Relaxed surfaces of La8Sc7LuSbAsBr2Se12S8 (P1)

Miller indices refer to the conventional cell with roughly a = 10.3 Å, b = 9.7 Å, c = 10.3 Å, alpha = 89.9°, beta = 96.1°, gamma = 89.8°. A slab's termination, or an adsorbate's site, needn't be the most stable one. Unless it was free, the lattice is the bulk crystal's, which may come from another functional.

A (110) slab (2 As, 4 Br, 16 La, 2 Lu, 16 S, 2 Sb, 14 Sc and 24 Se atoms), relaxed in r2SCAN with the first 30 atoms held:
80
Lattice="10.2564 0 0 -1.0821 14.0828 0 0 0 29.1963" pbc="T T F"
La 2.294 0.085 12.393
La 7.437 0.153 12.418
Sc 9.181 3.789 12.747
Se 6.578 3.107 12.754
Sc 3.987 3.996 12.848
Sc 8.514 10.978 12.782
Sc 3.425 11.06 12.821
Se 1.383 4.901 12.932
La 0.565 7.904 13.139
La 5.579 7.937 13.238
Se 5.969 11.201 13.732
S 3.054 8.894 14.059
Br 8.094 6.167 14.168
Br 9.038 13.321 14.201
S 3.246 2.029 14.314
S 9.352 9.702 14.882
Se 4.43 5.468 15.028
Se 2.423 12.46 14.977
S 9.42 2.86 15.111
Se 6.56 0.495 15.399
La 6.788 3.685 15.99
La 1.726 3.794 16.027
Se 0.855 6.762 16.234
Sc 3.963 0.648 16.342
Sc 9.077 0.641 16.4
Lu 3.439 7.701 16.356
Se 6.017 8.653 16.394
Sc 8.624 7.819 16.465
La 5.104 11.604 16.684
La 0.098 11.562 16.869
S 0.138 2.36 7.928
Se 4.068 11.699 7.973
Se 3.727 4.892 8.144
S 9.287 9.64 8.102
Se 6.433 7.324 8.349
La 6.649 10.328 9.099
Sc 8.957 7.409 9.222
La 1.524 10.47 9.163
Lu 3.538 14 9.235
Sc 9.758 0.59 9.345
Se 7.036 1.162 9.333
Se 0.862 13.413 9.313
Sc 4.022 7.045 9.442
La 1.237 4.015 9.719
La 6.196 4.052 9.711
Se 1.348 7.388 9.892
S 8.803 5.072 10.426
Se 3.629 2.385 10.729
Se 4.26 9.458 10.796
S 7.818 12.405 10.755
S 4.82 5.896 11.46
Sb 8.088 8.62 11.523
As 10.117 1.713 11.637
S 3.817 13.214 11.644
Se 0.879 10.942 12.043
Se 1.395 0.778 17.178
S 7.696 12.501 17.522
Se 4.395 2.915 17.735
Se 2.478 9.911 17.671
S 7.725 5.806 17.77
S 3.583 13.345 18.503
Sb 8.247 2.128 18.59
As 8.936 9.273 18.624
S 3.753 6.576 18.788
Se 0.92 4.381 19.423
La 6.323 7.72 19.388
La 1.079 7.621 19.456
Sc 8.007 11.474 19.724
Sc 3.58 4.24 19.828
Sc 8.433 4.598 19.755
Se 5.533 10.589 19.885
Sc 2.806 11.08 19.923
La 0.773 1.172 20.006
Se 0.314 12.315 19.978
La 5.674 1.322 20.141
Se 6.023 4.42 20.855
S 3.174 2.117 21.139
Br 8.846 6.762 21.296
S 2.198 9.268 21.283
Br 7.366 13.695 21.336

A (110) slab (2 As, 4 Br, 16 La, 2 Lu, 16 S, 2 Sb, 14 Sc and 24 Se atoms), relaxed in r2SCAN with the first 34 atoms held:
80
Lattice="10.2564 0 0 -1.0821 14.0828 0 0 0 29.6703" pbc="T T F"
La 2.294 0.085 12.299
La 7.437 0.153 12.324
Se 6.578 3.107 12.66
Sc 9.181 3.789 12.653
Sc 8.514 10.978 12.688
Sc 3.425 11.06 12.727
Sc 3.987 3.996 12.754
Se 1.383 4.901 12.838
La 0.565 7.904 13.044
La 5.579 7.937 13.144
Se 5.969 11.201 13.638
S 3.054 8.894 13.964
Br 8.094 6.167 14.074
Br 9.038 13.321 14.107
S 3.246 2.029 14.22
S 9.352 9.702 14.788
Se 4.43 5.468 14.934
Se 2.423 12.46 14.882
S 9.42 2.86 15.017
Se 6.56 0.495 15.304
La 6.788 3.685 15.896
La 1.726 3.794 15.932
Se 0.855 6.762 16.14
Sc 3.963 0.648 16.248
Sc 9.077 0.641 16.306
Lu 3.439 7.701 16.262
Se 6.017 8.653 16.3
Sc 8.624 7.819 16.371
La 5.104 11.604 16.59
La 0.098 11.562 16.775
Se 1.378 0.757 17.136
S 7.71 12.453 17.442
Se 2.489 9.932 17.641
Se 4.35 2.942 17.656
Se 4.056 11.741 7.789
S 9.289 9.641 7.922
Se 3.631 4.907 7.983
Se 6.428 7.259 8.149
La 6.609 10.24 8.906
Se 0.812 13.557 8.947
Se 7.132 1.21 8.974
La 1.519 10.514 9.016
Sc 8.961 7.413 9.073
Lu 3.576 14.046 9.065
Sc 4.04 7.099 9.276
Sc 9.649 0.222 9.393
La 6.15 4.071 9.626
Se 1.353 7.417 9.735
La 1.418 4.309 9.895
S 8.874 4.965 10.054
Se 3.637 2.376 10.547
Se 4.231 9.461 10.596
S 7.751 12.353 10.594
As -0.132 1.741 11.324
S 4.711 5.904 11.291
Sb 8.079 8.619 11.354
S 3.825 13.217 11.438
Se 0.869 11.006 11.839
S 7.81 5.758 17.648
Sb 8.103 2.119 18.31
S 3.68 13.393 18.342
As 8.967 9.246 18.466
S 3.716 6.603 18.624
Se 0.931 4.372 19.079
La 6.359 7.544 19.304
La 1.116 7.696 19.432
Sc 8.002 11.422 19.637
Sc 3.515 4.204 19.719
Se 5.537 10.466 19.655
Sc 2.828 11.23 19.82
Se 0.28 12.369 19.825
Sc 8.546 4.433 19.931
La 0.557 1.35 20.134
La 6.082 1.659 20.56
Se 5.922 4.697 20.704
S 3.246 2.112 21.002
Br 8.922 6.804 21.199
S 2.214 9.401 21.19
Br 7.239 13.423 21.254
S 8.761 2.709 21.614

A (1-10) slab (2 As, 4 Br, 16 La, 2 Lu, 16 S, 2 Sb, 14 Sc and 24 Se atoms), relaxed in r2SCAN with the first 30 atoms held:
80
Lattice="10.2564 0 0 -1.1061 14.149 0 0 0 29.1402" pbc="T T F"
La 1.647 10.382 12.432
La 6.661 10.484 12.404
Sc -0.55 13.698 12.712
Sc 5.057 6.493 12.834
Sc -0.085 6.55 12.844
Se 2.472 7.386 12.777
Lu 4.521 13.582 12.824
Se 7.654 5.542 12.932
La 8.531 2.547 13.098
La 3.388 2.518 13.164
Se 1.937 13.406 13.754
S 5.977 1.706 14.029
Br 0.958 4.273 14.116
Br 9.176 11.308 14.226
S 5.786 8.472 14.291
S 9.98 0.773 14.849
Se 4.599 4.997 15.021
Se 5.512 12.126 14.974
S -0.37 7.552 15.178
Se 2.465 10 15.418
La 7.28 6.651 15.975
La 2.274 6.833 16.028
Se 8.145 3.68 16.204
Se 3.073 1.853 16.343
Sc 5.601 2.763 16.292
Sc 5.069 9.863 16.316
Sc 0.434 2.719 16.372
Sc 0.006 9.75 16.517
La 2.808 13.024 16.704
La 7.87 12.981 16.811
S 8.978 8.105 7.921
Se 3.846 12.824 8.017
Se 5.309 5.595 8.139
S 10.021 0.803 8.182
Se 2.595 3.133 8.397
La 6.403 14.113 9.127
La 2.386 0.15 9.157
Sc -0.699 9.975 9.22
Sc 4.402 10.637 9.235
Se 2.07 9.394 9.302
Se 7.026 11.154 9.273
Sc 0.146 2.977 9.44
Sc 5.015 3.455 9.444
La 7.826 6.431 9.691
La 2.847 6.483 9.719
Se 7.71 3.066 9.924
S 0.267 5.351 10.505
Se 4.785 1.047 10.747
Se 5.421 8.095 10.723
S 0.141 12.202 10.747
S 4.198 4.596 11.454
As 0.968 1.772 11.572
S 4.117 11.393 11.552
Sb 9.172 8.766 11.656
Se 7.112 13.694 11.991
Se 7.649 9.693 17.151
Se 6.561 0.589 17.573
S 0.267 12.006 17.569
S 1.345 4.695 17.733
Se 4.63 7.622 17.692
S 4.378 11.286 18.449
S 5.262 3.958 18.636
As 0.773 8.335 18.565
Sb 0.088 1.162 18.677
La 2.783 2.775 19.355
La 7.865 2.958 19.407
Se 8.143 6.171 19.381
Sc 0.614 6.001 19.65
Sc 0.004 12.974 19.79
Sc 5.168 13.555 19.839
Lu 5.441 6.314 19.875
Se 2.434 14.008 19.85
La 3.217 9.219 19.998
La 8.314 9.312 19.958
Se 7.652 12.245 19.958
Se 2.93 6.18 20.898
S 5.818 8.591 21.052
S 6.79 1.251 21.204
Br 0.157 3.843 21.205
Br 0.634 10.778 21.376

A (10-1) slab (2 As, 4 Br, 16 La, 2 Lu, 16 S, 2 Sb, 14 Sc and 24 Se atoms), relaxed in r2SCAN with the first 32 atoms held:
80
Lattice="9.6841 0 0 -0.0368 13.7632 0 0 0 29.9859" pbc="T T F"
La 2.398 7.116 12.18
La 2.56 0.111 12.33
S 7.223 4.49 12.81
S 7.228 11.332 12.822
Sc 4.828 3.504 13.042
Sc 9.665 3.743 13.099
Sc 4.812 10.518 13.085
Sc 9.651 10.568 13.106
S 2.384 2.805 13.39
S 2.384 9.757 13.363
La 7.195 0.241 13.93
La 7.313 7.217 13.898
Br 4.284 5.929 14.494
Sb 0.622 5.985 14.507
Se 4.266 12.725 14.513
Se 0.525 12.806 14.489
Se 9.045 2.441 15.473
Se 5.38 2.541 15.516
Se 5.348 9.325 15.493
Se 9.065 9.405 15.547
La 2.353 10.613 16.129
La 2.342 3.696 16.153
S 7.233 6.362 16.662
S 7.224 13.164 16.651
Lu 4.824 0.249 16.933
Sc 9.631 0.238 16.897
Sc 0.008 7.138 16.899
S 2.332 1.03 17.111
Sc 4.874 7.225 17.107
S 2.39 7.981 17.273
La 7.258 3.681 17.704
La 7.124 10.53 17.723
Se 5.129 2.542 8.017
Se 9.331 9.466 8.041
Se 5.11 9.563 7.987
Se 9.378 2.511 8.109
S 7.295 6.232 8.678
S 7.262 13.155 8.774
La 2.382 10.278 8.919
La 2.453 3.276 9.025
Sc 9.53 0.281 9.285
Lu 5.02 7.241 9.293
S 2.354 7.507 9.273
Sc 5.057 0.346 9.409
S 2.421 0.523 9.36
Sc 9.456 7.259 9.362
La 7.161 3.71 9.965
La 7.238 10.601 9.972
Se 0.494 4.922 10.729
Se 4.275 4.949 10.791
Se 0.498 11.833 10.789
Se 4.296 11.775 10.773
As 5.433 1.42 11.703
Br 9.12 1.38 11.704
Se 5.398 8.317 11.723
Se 9.116 8.358 11.691
Se 0.515 4.947 18.316
Se 4.241 4.918 18.276
Se 0.478 11.803 18.326
Se 4.174 11.759 18.346
Se 9.116 1.551 19.199
Se 5.306 1.524 19.326
Br 9.099 8.414 19.334
As 5.393 8.37 19.371
La 2.271 0.359 19.979
La 2.525 7.141 20.109
Sc 4.61 3.812 20.59
Sc 0.135 3.866 20.646
S 7.219 4.072 20.636
Sc 4.618 10.554 20.576
S 7.226 11.046 20.627
Sc 0.159 10.883 20.766
La 7.337 0.02 21.082
S 2.374 2.927 21.155
La 7.123 6.767 21.233
S 2.38 9.747 21.216
Se 0.251 6.059 21.968
Se 4.471 5.908 22.092
Br 4.469 12.855 22.088
Sb 0.343 13.109 22.348

A (100) slab (1 As, 2 Br, 8 La, 1 Lu, 8 S, 1 Sb, 7 Sc and 12 Se atoms), relaxed in r2SCAN with the first 14 atoms held:
40
Lattice="9.6841 0 0 -0.0127 10.2564 0 0 0 26.0595" pbc="T T F"
Se 0.561 7.063 11.243
Se 4.246 7.116 11.206
S 7.311 4.892 11.306
La 7.244 2.303 12.49
La 7.21 7.446 12.557
Se 0.612 3.517 13.012
Se 4.353 3.589 13.056
As 5.497 10.141 13.099
Br 9.134 10.132 13.11
La 2.439 6.201 13.557
La 2.609 1.196 13.652
Se 9.151 6.571 14.846
S 2.477 8.807 14.759
Se 5.435 6.585 14.941
Sb 0.538 9.43 7.513
Br 4.412 9.336 7.896
La 2.365 1.541 8.698
La 2.37 7.41 8.933
S 2.356 4.462 9.29
Se 5.316 2.026 9.717
Se 9.169 2.076 9.86
S 7.224 8.888 10.175
Sc 9.535 9.688 10.164
Lu 4.76 4.482 10.603
Sc 4.969 9.783 10.566
Sc 0.107 4.439 10.677
S 2.385 10.192 10.951
S 7.311 3.486 15.123
Sc 5.036 9.234 15.406
Sc 0.02 9.162 15.503
Sc 0.178 3.916 15.697
Sc 4.756 3.938 15.778
S 2.458 4.746 15.954
Se 0.559 1.306 16.229
Se 4.423 1.334 16.344
S 7.403 9.212 16.767
La 7.328 6.218 17.169
La 7.324 1.927 17.397
Se 5.501 4.241 18.227
Se 9.175 4.214 18.168

A (01-1) slab (2 As, 4 Br, 16 La, 2 Lu, 16 S, 2 Sb, 14 Sc and 24 Se atoms), relaxed in r2SCAN with the first 30 atoms held:
80
Lattice="10.3284 0 0 1.04 14.0587 0 0 0 29.1587" pbc="T T F"
La 7.709 6.902 12.405
La 2.602 6.852 12.479
Sc 0.31 3.75 12.832
Sc 5.523 3.771 12.808
As 8.562 9.796 12.754
Sc 6.164 10.712 12.769
Sc 10.981 10.683 12.839
Br 3.457 11.674 12.949
La 8.38 0.652 13.197
La 3.326 0.682 13.252
Se 8.114 3.886 13.748
S 0.676 1.526 14.052
Se 6.993 12.979 14.061
Se 5.096 6.05 14.166
S 1.574 8.815 14.314
S 4.845 2.449 14.845
Se 1.27 5.168 14.965
Se 10.77 12.27 15.002
S 5.685 9.705 15.118
Br 8.591 7.299 15.398
La 8.317 10.602 15.882
La 3.049 10.57 16.08
Sc 0.382 0.398 16.33
Lu 5.513 0.402 16.334
Se 3.928 13.548 16.254
Se 8.168 1.257 16.41
Sc 0.889 7.422 16.386
Sc 5.984 7.483 16.373
La 9.006 4.14 16.737
La 3.765 4.338 16.658
S 4.798 9.316 7.771
Se 10.033 4.566 8.015
Br 7.686 0.309 8.142
Se 0.946 11.685 8.116
S 4.88 2.489 8.229
La 2.247 3.244 9.158
La 7.49 3.279 9.179
Lu 5.367 7.416 9.223
Se 2.864 6.195 9.308
Sc 10.589 6.712 9.349
Se 8.167 7.778 9.291
Sc 5.14 0.294 9.419
Sc 11.101 13.809 9.482
La 3.588 10.861 9.575
La 8.958 10.626 9.79
Sb 2.454 0.106 9.95
S 6.407 11.911 10.376
S 6.146 5.174 10.721
Se 1.271 9.151 10.679
Se 9.769 2.188 10.754
S 10.224 12.659 11.427
Se 6.05 1.522 11.507
S 10.298 5.922 11.649
Se 4.993 8.627 11.571
Se 2.909 3.613 12.034
Sb 3.436 7.568 17.315
S 6.436 5.234 17.429
Se 1.367 2.577 17.553
Se 10.638 9.705 17.618
S 7.506 12.536 17.748
S 10.459 6.013 18.412
Se 6.939 9.007 18.394
Se 5.088 2.084 18.518
S 1.112 13.271 18.707
Se 3.927 11.068 19.357
La 2.784 0.293 19.494
La 7.798 0.393 19.47
Sc 6.288 4.402 19.744
Sc 6.682 11.392 19.724
As 8.549 3.252 19.773
Sc 0.792 3.674 19.835
Sc 1.185 10.887 19.772
Br 3.465 5.019 20.04
La 9.227 8.011 20.054
La 4.271 8.12 20.206
Se 9.087 11 20.814
S 1.592 8.713 20.932
Se 6.353 13.531 21.031
Se 6.708 6.592 21.146
S 1.61 1.967 21.231

A (011) slab (2 As, 4 Br, 16 La, 2 Lu, 16 S, 2 Sb, 14 Sc and 24 Se atoms), relaxed in r2SCAN with the first 30 atoms held:
80
Lattice="10.3284 0 0 1.1329 14.069 0 0 0 29.0986" pbc="T T F"
La 2.286 3.301 12.335
La 7.34 3.244 12.362
Sb 1.313 0.341 12.704
Sc 4.991 13.441 12.724
Lu 4.473 6.364 12.774
Sc 9.67 6.361 12.777
Sc 10.224 13.45 12.786
Br 7.597 12.457 12.857
La 6.715 9.448 13.099
La 1.609 9.519 13.153
Se 1.848 6.237 13.682
S 9.331 8.592 13.993
Se 4.103 11.162 14.041
Se 4.913 4.018 14.136
S 8.259 1.296 14.259
S 5.263 7.723 14.84
Se 8.69 4.92 14.893
Se 10.605 11.915 14.963
S 4.284 0.381 15.079
Br 1.377 2.84 15.382
La 2.771 13.563 15.88
La 8.012 13.631 16.081
Sc 4.53 9.688 16.247
Se 7.12 10.633 16.18
Sc 4.084 2.61 16.333
Se 1.895 8.848 16.323
Sc 9.645 9.711 16.269
Sc 8.902 2.679 16.366
La 6.237 5.714 16.604
La 0.969 5.909 16.646
S 5.148 0.924 7.79
Se 10.293 5.57 7.975
Se 9.955 12.398 8.026
S 5.148 7.706 8.131
Br 2.3 9.924 8.211
La 2.531 6.92 9.077
La 7.744 6.927 9.104
Sc 4.592 2.679 9.232
Se 7.084 3.936 9.244
Se 1.796 2.256 9.263
Sc 9.72 3.413 9.28
Sc 4.992 9.863 9.385
Sc 10.058 10.313 9.481
La 7.425 13.268 9.509
La 2.01 13.455 9.652
As 7.502 9.974 9.932
S 4.664 12.284 10.287
Se 8.612 0.919 10.581
S 3.83 4.944 10.574
Se 10.54 7.917 10.69
Se 3.937 8.668 11.427
S 11.02 11.505 11.363
Se 4.944 1.486 11.497
S 9.989 4.177 11.593
Se 7.116 6.519 11.954
As 6.487 2.531 17.177
S 3.568 4.854 17.386
Se 8.643 7.526 17.455
Se 9.627 0.427 17.558
S 3.722 11.591 17.646
Se 3.014 1.135 18.299
S 9.745 4.106 18.321
Se 4.922 8.026 18.377
S 9.999 10.888 18.667
Se 7.233 13.118 19.277
La 2.318 9.732 19.365
La 7.205 9.822 19.372
Sc 3.827 5.622 19.716
Lu 4.462 12.815 19.725
Sc 9.961 13.294 19.723
Sc 9.007 6.41 19.766
Br 6.552 5.05 19.936
La 5.813 2.005 19.955
La 0.758 2.192 19.979
Sb 1.405 6.775 20.026
Se 2.005 13.257 20.803
S 8.419 1.427 20.855
Se 4.742 10.547 21.015
Se 3.409 3.418 21.072
S 8.175 8.095 21.158

A (20-1) slab (3 As, 6 Br, 24 La, 3 Lu, 24 S, 3 Sb, 21 Sc and 36 Se atoms), relaxed in r2SCAN with the first 60 atoms held:
120
Lattice="9.6841 0 0 -0.0241 21.9674 0 0 0 30.6317" pbc="T T F"
Se 5.398 2.7 12.615
Se 9.114 2.757 12.693
La 7.284 18.607 12.721
S 7.258 21.484 12.679
La 7.208 7.632 12.78
Se 4.316 6.23 12.881
Se 0.575 6.314 12.886
Sc 4.841 10.999 13.084
Sc 0.057 0.161 13.171
S 2.397 10.223 13.167
Sc -0.006 11.204 13.222
S 7.236 12.005 13.211
Sc 4.923 0.17 13.397
La 2.411 14.686 13.535
Se 5.407 15.968 13.509
Se 9.121 16.025 13.455
La 2.402 3.687 13.66
Se 4.27 19.526 13.717
S 2.44 0.821 13.815
Se 0.556 19.562 13.79
S 7.274 5.896 15.038
Se 9.058 9.156 14.993
La 7.173 3.054 15.125
Se 5.393 9.235 15.069
La 7.326 14.181 15.18
Sb 0.635 12.815 15.322
Br 4.297 12.767 15.291
Lu 4.836 6.592 15.598
Sc 9.644 6.595 15.56
S 2.397 16.749 15.564
Sc 4.825 17.559 15.569
Sc 9.664 17.599 15.605
S 7.241 18.414 15.605
As 5.46 0.418 15.906
Br 9.097 0.421 15.892
S 2.345 7.263 16.036
La 2.535 20.968 16.03
Se 0.524 4.007 16.108
La 2.354 10.095 16.067
Se 4.209 3.977 16.166
Se 5.361 15.601 17.41
La 7.271 9.541 17.516
S 7.246 12.417 17.474
Se 9.077 15.658 17.488
La 7.171 20.532 17.575
Se 4.279 19.131 17.676
Se 0.538 19.215 17.681
Sc 4.828 1.933 17.879
S 2.384 1.156 17.962
Sc 9.665 2.137 18.017
S 7.223 2.938 18.006
Sc 0.02 13.062 17.966
Sc 4.886 13.071 18.192
La 2.398 5.619 18.33
Se 5.394 6.901 18.304
Se 9.108 6.958 18.25
Se 4.258 10.46 18.512
La 2.365 16.588 18.455
Se 0.543 10.495 18.585
S 2.403 13.722 18.61
S 7.317 8.417 7.568
Se 5.139 11.732 8.03
Se 9.397 11.672 8.124
La 7.301 5.671 8.258
Sc 9.547 9.144 8.426
Sc 5.087 9.17 8.565
Se 5.386 2.997 8.711
Se 9.235 3.114 8.705
S 2.437 9.403 8.665
Se 4.455 6.545 8.947
Se 0.448 6.613 9.028
La 2.35 1.867 9.109
La 2.472 12.075 9.278
S 7.286 14.98 9.938
La 7.171 12.202 10.237
Se 9.195 18.2 10.434
Se 5.226 18.371 10.449
Sb 0.52 21.709 10.387
La 7.394 1.427 10.481
Br 4.33 21.87 10.523
Sc 4.872 4.617 10.73
S 2.431 3.963 10.843
Sc 0.013 4.704 10.807
Lu 5.003 15.79 10.834
Sc 9.487 15.746 10.879
S 7.273 5.393 10.996
S 2.359 16.132 10.969
La 2.6 7.944 11.144
Br 9.136 9.448 11.108
As 5.442 9.482 11.11
La 2.335 19.084 11.27
Se 0.527 13.089 11.433
Se 4.272 13.112 11.501
Se 9.081 0.109 19.746
La 7.4 5.033 19.676
Se 5.251 0.239 19.95
La 7.147 16.123 19.9
Br 4.405 3.798 20.148
S 7.205 18.999 20.096
Sc 0.046 19.65 20.188
Sc 4.621 8.606 20.261
Sc 0.176 8.66 20.338
Lu 4.611 19.625 20.298
Sb 0.492 3.731 20.356
S 2.4 7.57 20.462
S 7.241 8.819 20.47
La 2.294 1.008 20.638
As 5.442 13.328 20.708
Br 9.082 13.38 20.673
Se 0.382 16.999 20.863
Se 4.303 16.964 20.934
La 2.539 11.943 20.982
S 2.239 20.216 21.258
La 7.124 11.148 21.939
Se 4.458 10.09 22.416
Se 0.28 10.295 22.361
Sc 4.75 14.989 22.46
Sc 0.061 15.15 22.484
S 2.353 14.202 22.923
S 7.312 15.356 22.95

A (10-2) slab (3 As, 6 Br, 24 La, 3 Lu, 24 S, 3 Sb, 21 Sc and 36 Se atoms), relaxed in r2SCAN with the first 60 atoms held:
120
Lattice="9.6841 0 0 -0.0864 22.0682 0 0 0 30.5568" pbc="T T F"
Se 9.095 4.935 12.014
Se 5.382 4.926 12.092
S 7.215 8.148 12.088
La 7.145 11.038 12.2
La 7.074 22.005 12.19
Se 0.511 1.3 12.314
Se 4.197 1.315 12.377
Sc 4.799 7.476 12.617
Sc 9.638 7.53 12.619
S 7.183 17.727 12.64
Sc -0.042 18.537 12.593
S 2.341 19.458 12.652
Sc 4.824 18.691 12.759
La 2.385 3.971 12.948
Se 8.996 13.637 12.885
Se 5.331 13.746 12.891
S 2.372 6.858 13.142
Se 0.513 10.109 13.14
La 2.292 15.05 13.087
Se 4.254 10.041 13.19
S 7.21 1.727 14.45
La 7.3 4.661 14.524
La 7.209 15.574 14.548
As 5.361 20.515 14.5
Br 8.998 20.509 14.488
Se 4.195 16.92 14.704
Se 0.481 16.994 14.736
S 2.282 12.882 14.91
Sc 4.816 0.882 15.009
Sc 9.652 1.126 14.98
S 7.212 11.194 15.044
Lu 4.774 12.087 15.015
Sc 9.581 12.065 14.984
Se 5.336 7.192 15.29
Se 9.052 7.286 15.312
La 2.34 8.621 15.439
Sb 0.609 3.717 15.522
Br 4.272 3.66 15.53
La 2.46 19.521 15.518
S 2.372 0.347 15.578
Se 9.046 14.094 16.787
Se 5.332 14.085 16.865
S 7.166 17.307 16.861
La 7.111 9.096 16.963
La 7.096 20.198 16.973
Se 0.462 10.459 17.087
Se 4.147 10.474 17.15
S 7.22 4.818 17.413
Sc -0.005 5.628 17.366
S 2.378 6.549 17.425
Sc 4.75 16.635 17.391
Sc 9.589 16.689 17.392
Sc 4.861 5.782 17.532
Se 9.033 0.728 17.658
Se 5.368 0.837 17.664
La 2.336 13.13 17.721
La 2.329 2.141 17.86
S 2.322 16.018 17.915
Se 0.463 19.268 17.913
Se 4.204 19.2 17.964
S 2.397 9.675 7.639
S 7.321 8.631 7.697
Sc -0.005 9.343 8.117
Se 9.329 4.723 8.245
Se 5.139 4.755 8.184
Sc 4.956 9.499 8.212
La 2.406 5.708 8.752
Br 9.174 11.467 9.533
S 7.172 14.814 9.514
La 7.237 6.44 9.663
As 5.312 11.45 9.723
S 7.288 1.867 10.015
S 2.351 3.226 10.036
Se 4.249 7.818 10.018
Se 0.561 7.857 10.036
La 7.287 17.675 9.954
Lu 5.029 3.019 10.26
Sc 9.437 3.06 10.274
Sc 4.921 13.932 10.351
Sc 9.454 14.206 10.379
Sb 0.644 16.756 10.541
Se 5.173 20.163 10.512
S 2.349 13.428 10.592
Se 9.09 20.268 10.589
La 2.521 10.551 10.726
Br 4.282 16.605 10.66
La 2.297 21.452 10.935
As 5.4 7.635 19.242
Br 9.06 7.637 19.193
La 7.314 13.794 19.311
La 7.246 2.523 19.36
Se 0.498 4.026 19.424
Se 4.229 3.988 19.427
S 7.223 10.76 19.397
S 2.24 21.974 19.606
Sc 4.654 10.12 19.667
Sc 0.108 10.463 19.695
S 7.159 20.446 19.766
Sc 9.547 21.196 19.8
Lu 4.703 21.22 19.854
Se 5.261 16.251 20.02
Se 9.025 16.406 19.982
La 2.274 17.87 20.127
Br 4.437 12.702 20.301
La 2.523 6.709 20.41
Sb 0.572 13.034 20.367
S 2.377 9.508 20.473
La 7.089 18.169 21.254
La 7.098 6.635 21.519
Se 9.168 1.083 21.552
Se 5.194 1.066 21.72
Se 0.356 19.558 21.83
S 7.186 3.929 21.855
Se 4.185 19.467 21.886
Sc 4.564 3.618 22.003
Sc 0.113 3.696 21.984
La 2.291 0.159 22.347
Se 0.222 6.237 22.477
Se 4.451 6.136 22.671
S 2.317 2.926 22.92
